Relaxed structures: Fm-3m Na2O(110) on F-43m CdTe(110)

3 cells of Na2O(110) on 2 of CdTe(110), with [1-1-2] along [001]; the film is strained by −2.4% and −2.4% in the plane and +1.6% along its normal. The learned potential PET-MAD placed the film on the substrate, for up to three pairs of terminations. DFT then relaxed up to 6 Å on each side of the interface, with the rest of the substrate held and the rest of the film rigid, and the same atoms of each slab alone.

The interface (20 Cd, 60 Na, 30 O and 20 Te atoms), relaxed in r2SCAN+rVV10:
130
Lattice="0 6.5269 0 -9.2304 0 0 0 0 56" pbc="T T F"
Te -4.618 5.041 7.551
Te -0.002 5.041 7.551
Cd -6.927 3.733 8.357
Cd -2.311 3.733 8.357
Cd -4.616 6.459 9.971
Cd -0.001 6.459 9.971
Te -6.926 1.579 10.099
Te -2.31 1.579 10.099
Cd -6.923 3.264 12.361
Cd -2.308 3.264 12.361
Te -4.615 4.895 12.361
Te 0 4.895 12.361
Cd -4.615 0 14.669
Cd 0 0 14.669
Te -6.923 1.632 14.669
Te -2.308 1.632 14.669
Cd -6.923 3.264 16.976
Cd -2.308 3.264 16.976
Te -4.615 4.895 16.976
Te 0 4.895 16.976
Cd -4.615 0 19.284
Cd 0 0 19.284
Te -6.923 1.632 19.284
Te -2.308 1.632 19.284
Cd -6.923 3.264 21.592
Cd -2.308 3.264 21.592
Te -4.615 4.895 21.592
Te 0 4.895 21.592
Cd -4.615 0 23.899
Cd 0 0 23.899
Te -6.923 1.632 23.899
Te -2.308 1.632 23.899
Cd -7.007 3.477 25.933
Cd -2.26 3.258 26.238
Te -4.619 4.872 26.163
Te -0.028 5.037 26.393
Te -2.542 1.177 28.125
Te -6.837 2.1 28.361
Cd -5.102 6.284 28.547
Cd -9.107 0.469 28.638
Na -4.295 3.179 29.842
Na -0.322 3.053 30.489
O -5.344 5.422 30.533
Na -7.62 5.046 30.62
O -8.761 0.566 30.806
Na -3.045 5.262 30.832
Na -6.411 0.927 30.987
Na -1.779 1.057 31.067
O -2.466 3.17 31.112
O -8.52 4.04 32.606
Na -6.156 3.958 32.625
Na -0.154 6.145 32.738
Na -7.984 1.873 32.786
Na -3.414 2.054 32.801
Na -4.746 6.243 32.775
O -2.478 6.302 32.817
O -5.667 1.802 32.892
Na -1.639 4.083 32.892
O -8.665 0.748 34.737
Na -1.748 0.791 34.727
Na -7.834 5.075 34.664
O -5.551 5.103 34.705
Na -6.36 0.75 34.765
Na -4.835 2.929 34.801
Na -0.168 2.935 34.785
O -2.482 2.981 34.8
Na -3.253 5.15 34.755
Na -7.881 1.848 36.725
O -5.569 1.856 36.725
Na -3.255 1.862 36.725
O -8.646 4.031 36.725
Na -6.332 4.037 36.725
Na -1.727 4.023 36.725
Na -4.804 6.199 36.725
O -2.492 6.207 36.725
Na -0.178 6.213 36.725
O -8.646 0.768 38.687
Na -6.332 0.774 38.687
Na -1.727 0.76 38.687
Na -4.804 2.936 38.687
O -2.492 2.943 38.687
Na -0.178 2.95 38.687
Na -7.881 5.111 38.687
O -5.569 5.119 38.687
Na -3.255 5.125 38.687
Na -7.881 1.848 40.649
O -5.569 1.856 40.649
Na -3.255 1.862 40.649
O -8.646 4.031 40.649
Na -6.332 4.037 40.649
Na -1.727 4.023 40.649
Na -4.804 6.199 40.649
O -2.492 6.207 40.649
Na -0.178 6.213 40.649
O -8.646 0.768 42.611
Na -6.332 0.774 42.611
Na -1.727 0.76 42.611
Na -4.804 2.936 42.611
O -2.492 2.943 42.611
Na -0.178 2.95 42.611
Na -7.881 5.111 42.611
O -5.569 5.119 42.611
Na -3.255 5.125 42.611
O -5.568 1.855 44.546
O -8.645 4.031 44.546
O -2.491 6.206 44.546
Na -7.881 1.847 44.562
Na -3.254 1.864 44.562
Na -6.33 4.04 44.562
Na -1.727 4.023 44.562
Na -4.804 6.199 44.562
Na -0.177 6.215 44.562
Na -6.333 0.771 46.499
Na -1.731 0.756 46.501
Na -4.807 2.932 46.501
Na -0.179 2.947 46.499
Na -7.884 5.107 46.501
Na -3.256 5.123 46.499
O -8.647 0.766 46.577
O -2.493 2.941 46.577
O -5.57 5.117 46.577
O -5.57 1.852 48.352
O -8.646 4.028 48.352
O -2.493 6.204 48.352
Na -3.304 1.787 48.505
Na -7.831 1.918 48.507
Na -6.381 3.963 48.505
Na -1.677 4.094 48.507
Na -0.227 6.139 48.505
Na -4.754 6.27 48.507

The strained slab of Fm-3m Na2O(110) alone (60 Na and 30 O atoms), relaxed in r2SCAN+rVV10:
90
Lattice="0 6.5269 0 -9.2304 0 0 0 0 30.72" pbc="T T F"
Na -6.381 0.701 6.498
Na -1.677 0.829 6.499
Na -0.228 2.877 6.498
Na -4.753 3.004 6.499
Na -3.304 5.052 6.498
Na -7.83 5.18 6.499
O -8.644 0.765 6.65
O -2.49 2.94 6.65
O -5.567 5.116 6.65
O -5.567 1.852 8.437
O -8.644 4.028 8.437
O -2.491 6.204 8.437
Na -7.879 1.847 8.502
Na -3.256 1.857 8.502
Na -6.333 4.033 8.502
Na -1.726 4.023 8.502
Na -4.803 6.198 8.502
Na -0.179 6.209 8.502
Na -6.331 0.773 10.448
Na -1.728 0.757 10.448
Na -4.804 2.933 10.448
Na -0.177 2.948 10.448
Na -7.881 5.108 10.448
Na -3.254 5.124 10.448
O -8.644 0.765 10.472
O -2.491 2.94 10.472
O -5.568 5.116 10.472
Na -7.88 1.846 12.417
O -5.569 1.854 12.417
Na -3.254 1.86 12.417
O -8.645 4.029 12.417
Na -6.331 4.035 12.417
Na -1.727 4.021 12.417
Na -4.804 6.197 12.417
O -2.492 6.205 12.417
Na -0.177 6.211 12.417
O -8.645 0.766 14.379
Na -6.331 0.772 14.379
Na -1.727 0.758 14.379
Na -4.804 2.933 14.379
O -2.492 2.941 14.379
Na -0.177 2.947 14.379
Na -7.88 5.109 14.379
O -5.569 5.117 14.379
Na -3.254 5.123 14.379
Na -7.88 1.846 16.341
O -5.569 1.854 16.341
Na -3.254 1.86 16.341
O -8.645 4.029 16.341
Na -6.331 4.035 16.341
Na -1.727 4.021 16.341
Na -4.804 6.197 16.341
O -2.492 6.205 16.341
Na -0.177 6.211 16.341
O -8.645 0.766 18.303
Na -6.331 0.772 18.303
Na -1.727 0.758 18.303
Na -4.804 2.933 18.303
O -2.492 2.941 18.303
Na -0.177 2.947 18.303
Na -7.88 5.109 18.303
O -5.569 5.117 18.303
Na -3.254 5.123 18.303
O -5.567 1.853 20.238
O -8.644 4.029 20.238
O -2.491 6.204 20.238
Na -7.88 1.845 20.254
Na -3.253 1.862 20.254
Na -6.33 4.037 20.254
Na -1.726 4.021 20.254
Na -4.803 6.197 20.254
Na -0.176 6.213 20.254
Na -6.332 0.769 22.191
Na -1.73 0.754 22.193
Na -4.807 2.929 22.193
Na -0.179 2.945 22.191
Na -7.884 5.105 22.193
Na -3.255 5.121 22.191
O -8.646 0.764 22.269
O -2.493 2.939 22.269
O -5.569 5.115 22.269
O -5.569 1.85 24.045
O -8.646 4.026 24.045
O -2.492 6.201 24.045
Na -3.304 1.785 24.198
Na -7.83 1.916 24.199
Na -6.38 3.961 24.198
Na -1.677 4.092 24.199
Na -0.227 6.136 24.198
Na -4.753 6.268 24.199
